Relaxed crystal structures

Ba2Cr4SiAs3 (P4mm), relaxed in PBE:
{"group": "P4mm", "cell": {"a": 4.051, "c": 13.151}, "sites": [["Ba", "1a", 0, 0, 0], ["As", "1b", 0.5, 0.5, 0.1408], ["Cr", "2c", 0.5, 0, 0.2522], ["As", "1a", 0, 0, 0.3627], ["Ba", "1b", 0.5, 0.5, 0.5045], ["As", "1a", 0, 0, 0.647], ["Cr", "2c", 0.5, 0, 0.7552], ["Si", "1b", 0.5, 0.5, 0.8561]]}

LiCr2As3 (P63/mcm), relaxed in PBE:
{"group": "P6_3/mcm", "cell": {"a": 6.364, "c": 5.712}, "sites": [["Li", "2b", 0, 0, 0], ["Cr", "4d", "1/3", "2/3", 0], ["As", "6g", 0.3534, 0, 0.25]]}
